Relaxed point defects in Nb10Ge7 (P-31m)

Each is one defect in a periodic cell, named by the atoms that it adds and removes. Nearby atoms may have rearranged, and its site needn't be the most stable one. Unless it was free, the lattice is the bulk crystal's, which may come from another functional.

One interstitial He atom (Ge7HeNb10), relaxed in r2SCAN with the lattice free:
18
Lattice="-0.0332 -0.0004 -5.4007 -7.827 -0.0006 5.3521 -3.9624 6.8263 -5.4246" pbc="T T T"
Ge -1.592 2.667 -6.809
Nb -2.936 4.964 -6.831
Ge -6.383 2.691 -4.153
Nb -1.138 1.851 -4.063
Ge -2.451 4.191 -4.13
Nb -5.07 5.03 -4.089
Nb -3.981 2.321 -2.781
Nb -7.911 4.563 -2.805
Ge -4.79 0.028 -1.452
Nb -2.11 0.029 -1.526
Nb -6.833 1.918 -1.457
Ge -5.489 4.216 -1.434
Ge -0.031 0.029 -0.079
Nb -3.945 2.305 -0.085
Nb -7.875 4.578 -0.109
Nb -5.734 0.029 1.231
Ge -3.077 0.029 1.266
He -7.15 0.012 2.466
